Relaxed surfaces of Cr2Pt2N (P63/mmc)

Miller indices refer to the conventional cell with roughly a = 2.7 Å, c = 18.0 Å. A slab's termination, or an adsorbate's site, needn't be the most stable one. Unless it was free, the lattice is the bulk crystal's, which may come from another functional.

A (0001) slab (4 Cr, 2 N and 4 Pt atoms), relaxed in PBEsol:
10
Lattice="2.7057 0 0 -1.3528 2.3432 0 0 0 29.8664" pbc="T T F"
Pt 0 1.562 7.126
Cr 0 0 9.207
N 0 1.562 10.417
Cr 0 0 11.649
Pt 0 1.562 13.717
Pt 1.353 0.781 16.149
Cr 0 0 18.217
N 1.353 0.781 19.449
Cr 0 0 20.659
Pt 1.353 0.781 22.74
